Relaxed surfaces of In4SnBi4 (I4/m)

Miller indices refer to the conventional cell with roughly a = 10.7 Å, c = 4.7 Å. A slab's termination, or an adsorbate's site, needn't be the most stable one. Unless it was free, the lattice is the bulk crystal's, which may come from another functional.

A (301) slab (12 Bi, 12 In and 3 Sn atoms), relaxed in RPBE with the first 9 atoms held:
27
Lattice="10.4062 0 0 4.6265 9.3212 0 0 0 20.6446" pbc="T T F"
Bi 5.284 1.039 10.098
In 8.781 1.184 10.226
Bi 1.737 1.413 10.265
In 8.526 7.293 10.295
Sn 11.948 7.409 10.322
In 4.965 7.524 10.35
Bi 7.127 4.083 10.38
In 10.489 4.312 10.418
Bi 3.58 4.457 10.546
In 4.055 0.14 7.101
Bi 4.448 3.216 7.196
In 11.662 3.079 7.332
Bi 7.667 3.747 7.367
In 11.839 9.142 7.477
In 3.331 6.193 7.582
Sn 10.326 0.171 7.745
Bi 10.323 5.918 7.677
Bi 6.789 6.92 7.695
Sn 8.944 5.325 12.9
Bi 6.702 7.898 12.949
Bi 13.573 8.899 12.968
In 10.159 8.625 13.063
In 12.058 5.675 13.168
Bi 1.197 1.749 13.278
In 7.608 2.417 13.312
Bi 4.416 2.28 13.449
In 4.809 5.356 13.544

A (301) slab (12 Bi, 12 In and 3 Sn atoms), relaxed in RPBE with the first 17 atoms held:
27
Lattice="10.4062 0 0 4.6265 9.3212 0 0 0 20.6446" pbc="T T F"
In 4.055 0.14 5.851
Bi 4.448 3.216 5.946
In 11.662 3.079 6.082
Bi 7.667 3.747 6.117
In 11.839 9.142 6.227
In 3.331 6.193 6.332
Bi 10.323 5.918 6.427
Bi 6.789 6.92 6.445
Sn 10.326 0.171 6.495
Bi 5.284 1.039 8.848
In 8.781 1.184 8.976
Bi 1.737 1.413 9.015
In 8.526 7.293 9.045
Bi 7.127 4.083 9.13
Sn 11.948 7.409 9.072
In 4.965 7.524 9.1
In 10.489 4.312 9.168
Bi 3.701 4.338 9.079
Sn 8.984 5.404 11.66
Bi 6.657 7.904 11.701
Bi 13.608 8.882 11.714
In 10.226 8.554 11.844
In 12.166 5.565 11.867
Bi 1.258 1.853 12.029
In 7.663 2.441 12.07
In 4.961 5.206 12.098
Bi 4.453 2.147 12.273

A (301) slab with H added as an adsorbate (12 Bi, 1 H, 12 In and 3 Sn atoms), relaxed in RPBE with the first 17 atoms held:
28
Lattice="10.4062 0 0 4.6265 9.3212 0 0 0 20.6446" pbc="T T F"
In 4.055 0.14 5.851
Bi 4.448 3.216 5.946
In 11.662 3.079 6.082
Bi 7.667 3.747 6.117
In 11.839 9.142 6.227
In 3.331 6.193 6.332
Bi 10.323 5.918 6.427
Bi 6.789 6.92 6.445
Sn 10.326 0.171 6.495
Bi 5.284 1.039 8.848
In 8.781 1.184 8.976
Bi 1.737 1.413 9.015
In 8.526 7.293 9.045
Bi 7.127 4.083 9.13
Sn 11.948 7.409 9.072
In 4.965 7.524 9.1
In 10.489 4.312 9.168
Bi 3.553 4.405 9.033
Sn 8.944 5.465 11.654
Bi 6.59 8.012 11.686
Bi 13.525 8.872 11.736
In 5.042 5.226 11.846
In 10.109 8.685 11.779
In 12.137 5.568 11.88
Bi 1.031 1.97 11.999
In 7.611 2.446 12.08
Bi 4.287 2.274 12.717
H 4.409 2.245 14.556

A (301) slab with H added as an adsorbate (12 Bi, 1 H, 12 In and 3 Sn atoms), relaxed in RPBE with the first 17 atoms held:
28
Lattice="10.4062 0 0 4.6265 9.3212 0 0 0 20.6446" pbc="T T F"
In 4.055 0.14 5.851
Bi 4.448 3.216 5.946
In 11.662 3.079 6.082
Bi 7.667 3.747 6.117
In 11.839 9.142 6.227
In 3.331 6.193 6.332
Bi 10.323 5.918 6.427
Bi 6.789 6.92 6.445
Sn 10.326 0.171 6.495
Bi 5.284 1.039 8.848
In 8.781 1.184 8.976
Bi 1.737 1.413 9.015
In 8.526 7.293 9.045
Bi 7.127 4.083 9.13
Sn 11.948 7.409 9.072
In 4.965 7.524 9.1
In 10.489 4.312 9.168
Bi 3.644 4.208 8.971
Sn 8.907 5.339 11.693
Bi 13.559 9.022 11.717
Bi 6.566 7.383 11.774
In 10.092 8.8 11.801
In 4.551 5.084 11.983
In 11.961 5.955 11.951
In 7.544 2.476 12.127
H 11.651 3.599 12.104
Bi 1.479 1.709 12.153
Bi 4.504 2.263 12.99

A (301) slab with OH added as an adsorbate (12 Bi, 1 H, 12 In, 1 O and 3 Sn atoms), relaxed in RPBE with the first 17 atoms held:
29
Lattice="10.4062 0 0 4.6265 9.3212 0 0 0 20.6446" pbc="T T F"
In 4.055 0.14 5.851
Bi 4.448 3.216 5.946
In 11.662 3.079 6.082
Bi 7.667 3.747 6.117
In 11.839 9.142 6.227
In 3.331 6.193 6.332
Bi 10.323 5.918 6.427
Bi 6.789 6.92 6.445
Sn 10.326 0.171 6.495
Bi 5.284 1.039 8.848
In 8.781 1.184 8.976
Bi 1.737 1.413 9.015
In 8.526 7.293 9.045
Bi 7.127 4.083 9.13
Sn 11.948 7.409 9.072
In 4.965 7.524 9.1
In 10.489 4.312 9.168
Bi 3.728 4.27 9.212
Bi 6.718 7.865 11.707
Sn 9.069 5.474 11.826
In 12.119 5.64 11.807
In 10.044 8.786 11.798
Bi 13.455 8.925 11.765
Bi 1.076 1.591 12.026
In 7.291 2.305 11.992
Bi 4.196 2.463 12.267
In 4.747 5.48 12.39
O 8.468 3.865 13.256
H 9.241 3.473 13.703

A (301) slab with OH added as an adsorbate (12 Bi, 1 H, 12 In, 1 O and 3 Sn atoms), relaxed in RPBE with the first 17 atoms held:
29
Lattice="10.4062 0 0 4.6265 9.3212 0 0 0 20.6446" pbc="T T F"
In 4.055 0.14 5.851
Bi 4.448 3.216 5.946
In 11.662 3.079 6.082
Bi 7.667 3.747 6.117
In 11.839 9.142 6.227
In 3.331 6.193 6.332
Bi 10.323 5.918 6.427
Bi 6.789 6.92 6.445
Sn 10.326 0.171 6.495
Bi 5.284 1.039 8.848
In 8.781 1.184 8.976
Bi 1.737 1.413 9.015
In 8.526 7.293 9.045
Bi 7.127 4.083 9.13
Sn 11.948 7.409 9.072
In 4.965 7.524 9.1
In 10.489 4.312 9.168
Bi 3.717 4.199 8.903
Bi 6.484 8.022 11.731
Bi 13.472 8.72 11.69
Sn 8.957 5.622 11.819
In 10.091 8.784 11.767
In 5.202 5.127 11.886
In 12.389 5.377 11.892
In 7.904 2.436 12.027
Bi 1.728 2.07 12.089
Bi 4.674 2.282 12.901
O 10.576 5.68 13.382
H 10.533 4.91 13.98

A (301) slab (12 Bi, 12 In and 3 Sn atoms), relaxed in RPBE with the first 17 atoms held:
27
Lattice="10.4062 0 0 4.6265 9.3212 0 0 0 20.6446" pbc="T T F"
In 4.055 0.14 5.851
Bi 4.448 3.216 5.946
In 11.662 3.079 6.082
Bi 7.667 3.747 6.117
In 11.839 9.142 6.227
In 3.331 6.193 6.332
Bi 10.323 5.918 6.427
Bi 6.789 6.92 6.445
Sn 10.326 0.171 6.495
Bi 5.284 1.039 8.848
In 8.781 1.184 8.976
Bi 1.737 1.413 9.015
In 8.526 7.293 9.045
Bi 7.127 4.083 9.13
Sn 11.948 7.409 9.072
In 4.965 7.524 9.1
In 10.489 4.312 9.168
Bi 3.678 4.331 9.101
Sn 8.945 5.464 11.636
Bi 6.594 8.031 11.684
Bi 13.534 8.875 11.718
In 10.15 8.698 11.831
In 12.205 5.501 11.85
Bi 1.124 1.986 12.014
In 7.597 2.449 12.074
In 5.135 5.249 12.066
Bi 4.33 2.307 12.363
